Relaxed surfaces of Li3Ga7N8 (Pmc21)

Miller indices refer to the conventional cell with roughly a = 3.2 Å, b = 5.6 Å, c = 21.4 Å. A slab's termination, or an adsorbate's site, needn't be the most stable one. Unless it was free, the lattice is the bulk crystal's, which may come from another functional.

A (001) slab (28 Ga, 12 Li and 32 N atoms), relaxed in r2SCAN with the first 44 atoms held:
72
Lattice="5.593 0 0 0 6.4044 0 0 0 35.9248" pbc="T T F"
Ga 0.013 0 11.531
Ga 2.797 1.601 11.524
Ga 0.013 3.202 11.531
Ga 2.797 4.803 11.524
N 0.016 0 13.468
N 2.803 1.601 13.467
N 0.016 3.202 13.468
N 2.803 4.803 13.467
Ga 1.859 0 14.09
Ga 1.859 3.202 14.09
Ga 4.68 1.601 14.151
Ga 4.68 4.803 14.151
N 1.896 0 16.071
Li 5.59 0 16.135
N 4.665 1.601 16.056
N 1.896 3.202 16.071
Li 5.59 3.202 16.135
N 4.665 4.803 16.056
Ga 2.867 1.601 16.311
Ga 2.867 4.803 16.311
Li 4.852 1.601 17.962
Li 4.852 4.803 17.962
Li 1.73 0 18.058
Li 1.73 3.202 18.058
N 2.772 1.601 19.098
N 2.772 4.803 19.098
N 0.005 0 19.187
N 0.005 3.202 19.187
Ga 3.725 0 19.839
Ga 3.725 3.202 19.839
Ga 0.927 1.601 19.923
Ga 0.927 4.803 19.923
N 3.722 0 21.795
N 0.935 1.601 21.845
N 3.722 3.202 21.795
N 0.935 4.803 21.845
Ga 5.58 0 22.463
Ga 2.796 1.601 22.456
Ga 5.58 3.202 22.463
Ga 2.796 4.803 22.456
N 5.577 0 24.4
N 2.79 1.601 24.399
N 5.577 3.202 24.4
N 2.79 4.803 24.399
Li 3.758 0.029 7.266
Li 3.758 3.173 7.266
Li 0.898 4.803 7.277
N 2.881 1.601 8.236
N 2.79 4.803 8.173
N 5.573 3.249 8.252
N 5.573 6.357 8.252
Ga 1.844 0.056 8.911
Ga 1.844 3.146 8.911
Ga 4.745 1.601 8.957
Ga 4.64 4.803 9.019
N 1.866 0.001 10.872
N 4.673 1.601 10.906
N 1.866 3.201 10.872
N 4.652 4.803 10.936
Ga 3.739 0.006 25.034
Ga 3.739 3.196 25.034
Ga 0.87 1.601 25.06
Ga 0.94 4.803 25.067
N 1.061 4.803 26.933
N 0.774 1.601 26.989
N 3.708 0.077 27.067
N 3.708 3.126 27.067
Ga 2.543 1.601 27.192
Li 0.061 3.362 27.176
Li 0.061 6.245 27.176
Ga 2.82 4.803 27.27
Li 4.766 1.601 27.912

A (001) slab (14 Ga, 6 Li and 16 N atoms), relaxed in r2SCAN with the first 20 atoms held:
36
Lattice="3.2022 0 0 0 5.593 0 0 0 34.2734" pbc="T T F"
Ga 0 0.013 11.531
Ga 1.601 2.797 11.524
N 0 0.016 13.468
N 1.601 2.803 13.467
Ga 0 1.859 14.09
Ga 1.601 4.68 14.151
N 0 1.896 16.071
N 1.601 4.665 16.056
Li 0 5.59 16.135
Ga 1.601 2.867 16.311
Li 1.601 4.852 17.962
Li 0 1.73 18.058
N 1.601 2.772 19.098
N 0 0.005 19.187
Ga 0 3.725 19.839
Ga 1.601 0.927 19.923
N 1.601 0.935 21.845
N 0 3.722 21.795
Ga 1.601 2.796 22.456
Ga 0 5.58 22.463
Li 1.601 0.928 7.079
Li 0 3.73 7.081
N 0 0.008 8.175
N 1.601 2.806 8.173
Ga 0 1.87 8.94
Ga 1.601 4.667 8.949
N 0 1.867 10.867
N 1.601 4.662 10.876
N 1.601 2.789 24.392
N 0 5.578 24.388
Ga 0 3.74 25.035
Ga 1.601 0.897 25.09
N 1.601 0.928 26.996
N 0 3.678 26.998
Ga 1.601 2.737 27.24
Li 0 5.522 27.508

A (010) slab (28 Ga, 12 Li and 32 N atoms), relaxed in r2SCAN with the first 27 atoms held:
72
Lattice="3.2022 0 0 0 21.8648 0 0 0 24.4511" pbc="T T F"
Ga 1.601 10.763 10.69
N 1.601 18.909 10.737
N 1.601 2.675 10.767
Ga 1.601 4.618 10.762
N 1.601 7.976 10.785
N 1.601 13.607 10.755
Ga 1.601 15.551 10.761
Ga 1.601 21.696 10.832
N 0 11.004 11.662
Ga 0 12.984 11.699
N 0 16.212 11.687
Ga 0 18.167 11.69
Li 0 9.016 11.828
N 1.601 0.086 12.63
Ga 1.601 1.99 12.645
N 1.601 5.229 12.623
Ga 1.601 7.151 12.63
Li 1.601 20.044 12.817
N 0 13.607 13.542
Ga 0 15.543 13.544
Li 0 0.007 13.554
N 0 2.674 13.574
Ga 0 4.611 13.571
N 0 7.887 13.553
Li 0 10.94 13.561
N 0 18.82 13.563
Li 1.601 9.112 14.299
Li 1.601 19.865 6.719
N 1.601 21.818 6.775
N 1.601 5.163 7.139
Ga 1.601 1.668 7.282
Ga 1.601 6.948 7.412
Li 0 11.283 7.844
Ga 0 4.519 7.896
Li 0 21.271 7.922
N 0 2.566 7.951
N 0 7.873 7.996
N 0 13.601 8.006
N 0 19.024 7.994
Ga 0 15.405 8.25
Li 1.601 9.198 8.508
Ga 1.601 18.251 8.705
N 1.601 11.051 8.85
Ga 1.601 12.964 8.846
N 1.601 16.248 8.871
Ga 0 2.03 9.84
Li 0 19.89 9.798
N 0 0.059 9.854
N 0 5.25 9.878
Ga 0 7.207 9.887
Ga 1.601 18.033 14.379
Ga 1.601 12.891 14.452
N 1.601 16.141 14.48
N 1.601 11.027 14.57
Li 0 19.993 15.131
Ga 0 2.048 15.532
N 0 5.442 15.503
Ga 0 7.443 15.478
N 0 0.04 15.747
Ga 1.601 4.55 16.056
N 1.601 2.749 16.274
N 1.601 8.304 16.289
Ga 1.601 10.393 16.334
N 1.601 19.103 16.293
N 1.601 13.615 16.441
Ga 1.601 15.587 16.442
Ga 1.601 21.334 16.607
Ga 0 18.157 16.934
Ga 0 12.696 16.995
N 0 16.359 17.129
N 0 10.877 17.345
Li 0 8.879 17.627
